Relaxed structures: Fm-3m Pd(111) on P63/mmc Al5C3N(0001)

4 cells of Pd(111) on 3 of Al5C3N(0001), with [1-10] along [1-100]; the film is strained by +4.4% and +4.4% in the plane and −3.8% along its normal. The learned potential PET-MAD placed the film on the substrate, for up to three pairs of terminations. DFT then relaxed up to 6 Å on each side of the interface, with the rest of the substrate held and the rest of the film rigid, and the same atoms of each slab alone.

The interface (Al30C18N6Pd24), relaxed in r2SCAN+rVV10:
78
Lattice="0 5.7543 0 -4.9834 -2.8772 0 0 0 44.8" pbc="T T F"
N -3.32 -0.003 6.56
N -4.981 2.874 6.56
N -1.659 2.874 6.56
Al -4.982 0.956 6.699
Al -1.66 0.956 6.699
Al -3.321 3.833 6.699
Al -3.321 -0.004 8.591
Al -4.982 2.873 8.591
Al -1.66 2.873 8.591
C -4.981 0.955 8.911
C -1.659 0.955 8.911
C -3.32 3.832 8.911
Al -3.322 -1.918 10.822
Al -1.661 0.959 10.822
Al 0 3.836 10.822
C -3.322 0 11.812
C 0 0 11.812
C -1.661 2.877 11.812
Al -1.661 -0.959 12.804
Al -3.322 1.918 12.804
Al 0 1.918 12.804
C -1.661 -0.959 14.72
C -3.322 1.918 14.72
C 0 1.918 14.72
Al -3.322 0 15.011
Al 0 0 15.011
Al -1.661 2.877 15.011
Al -1.661 -0.959 17.002
N -3.322 0 17.002
N 0 0 17.002
Al -3.322 1.918 17.002
Al 0 1.918 17.002
N -1.661 2.877 17.002
Al -3.322 0 18.992
Al 0 0 18.992
Al -1.661 2.877 18.992
C -1.661 -0.959 19.284
C -3.322 1.918 19.284
C 0 1.918 19.284
Al -1.663 -0.958 21.201
Al -3.323 1.918 21.201
Al -0.002 1.918 21.201
C -3.324 0.001 22.185
C -0.003 0.001 22.215
C -1.663 2.877 22.186
Al -3.312 -1.91 23.192
Al -1.678 0.967 23.195
Al -0.002 3.822 23.193
C -3.32 -1.913 25.103
C -1.673 0.965 25.108
C -0.004 3.83 25.104
Al -3.328 0 25.401
Al -0.004 0.001 25.418
Al -1.666 2.88 25.397
Pd -2.703 -1.559 27.354
Pd -2.288 1.322 27.355
Pd -0.01 3.119 27.354
Pd -0.005 0.004 27.798
Pd -1.666 2.87 29.608
Pd -4.183 -1.335 29.707
Pd -1.753 -0.079 29.699
Pd -4.057 1.403 29.702
Pd -0.859 1.433 31.814
Pd -3.321 2.898 31.814
Pd -0.824 4.301 31.814
Pd -3.328 0.004 31.856
Pd -2.497 -1.433 33.962
Pd -0.005 0.005 33.962
Pd -2.497 1.444 33.962
Pd -0.005 2.883 33.962
Pd -4.158 -1.434 36.093
Pd -1.666 0.005 36.093
Pd -4.158 1.444 36.093
Pd -1.666 2.882 36.093
Pd -3.326 0.008 38.25
Pd -0.834 1.446 38.25
Pd -3.326 2.885 38.25
Pd -0.834 4.323 38.25

The strained slab of Fm-3m Pd(111) alone (Pd24), relaxed in r2SCAN+rVV10:
24
Lattice="0 5.7543 0 -4.9834 -2.8772 0 0 0 24" pbc="T T F"
Pd -2.508 -1.433 6.646
Pd -0.016 0.006 6.646
Pd -2.507 1.445 6.646
Pd -0.016 2.884 6.646
Pd -4.171 -1.434 8.802
Pd -1.678 0.005 8.802
Pd -4.171 1.444 8.802
Pd -1.679 2.882 8.803
Pd -3.34 0.003 10.931
Pd -0.848 1.441 10.932
Pd -3.34 2.88 10.932
Pd -0.848 4.319 10.932
Pd -2.509 -1.438 13.066
Pd -0.017 0.001 13.066
Pd -2.509 1.439 13.066
Pd -0.017 2.878 13.066
Pd -4.169 -1.438 15.197
Pd -1.678 0 15.197
Pd -4.169 1.439 15.197
Pd -1.678 2.878 15.197
Pd -3.337 0.003 17.354
Pd -0.846 1.442 17.354
Pd -3.337 2.88 17.354
Pd -0.846 4.319 17.354

The interface (Al30C18N6Pd24), relaxed in r2SCAN+rVV10:
78
Lattice="0 5.7543 0 -4.9834 -2.8772 0 0 0 44.8" pbc="T T F"
Al -3.323 -0.001 6.522
Al -1.662 2.876 6.522
Al -0.001 5.753 6.522
C -3.323 1.917 6.765
C -0.001 1.917 6.765
C -1.662 4.794 6.765
Al -4.98 -0.961 8.707
Al -3.319 1.916 8.707
Al -1.658 4.793 8.707
C -3.321 -0.002 9.714
C -4.983 2.875 9.714
C -1.66 2.875 9.714
Al -1.661 0.958 10.698
Al -3.322 3.835 10.698
Al 0 3.835 10.698
C -3.322 -1.918 12.612
C -1.661 0.959 12.612
C 0 3.836 12.612
Al -3.322 0 12.904
Al 0 0 12.904
Al -1.661 2.877 12.904
Al -3.322 -1.918 14.894
N -3.322 0 14.894
N 0 0 14.894
Al -1.661 0.959 14.894
N -1.661 2.877 14.894
Al 0 3.836 14.894
Al -3.322 0 16.885
Al 0 0 16.885
Al -1.661 2.877 16.885
C -3.322 -1.918 17.177
C -1.661 0.959 17.177
C 0 3.836 17.177
Al -3.322 -1.918 19.092
Al -1.661 0.959 19.092
Al 0 3.836 19.092
C -3.322 0 20.084
C 0 0 20.084
C -1.661 2.877 20.084
Al -1.661 -0.959 21.074
Al -3.322 1.918 21.074
Al 0 1.918 21.09
C -1.662 -0.959 22.987
C -3.322 1.918 22.987
C -0.001 1.918 23.018
Al -3.315 0.005 23.295
Al -1.67 2.882 23.295
Al 0 5.745 23.295
Al -1.661 -0.958 25.267
N -3.309 0.007 25.301
Al -3.324 1.917 25.272
Al 0 1.918 25.279
N -1.676 2.886 25.305
N -0.001 5.739 25.303
Pd -2.616 0.398 27.476
Pd -4.975 2.066 27.479
Pd -2.354 3.273 27.477
Pd -4.976 -0.959 27.762
Pd -1.713 1.836 29.747
Pd -4.054 3.338 29.748
Pd -1.655 4.787 29.707
Pd -4.181 0.56 29.752
Pd -3.313 -0.939 31.87
Pd -0.805 0.466 31.87
Pd -3.314 1.919 31.895
Pd -0.842 3.345 31.869
Pd -4.973 -0.955 34.009
Pd -2.481 0.484 34.009
Pd -4.973 1.922 34.009
Pd -2.481 3.361 34.009
Pd -4.142 0.483 36.14
Pd -1.651 1.922 36.14
Pd -4.142 3.36 36.14
Pd -1.651 4.799 36.14
Pd -3.31 -0.953 38.297
Pd -0.818 0.486 38.297
Pd -3.31 1.924 38.297
Pd -0.818 3.363 38.297
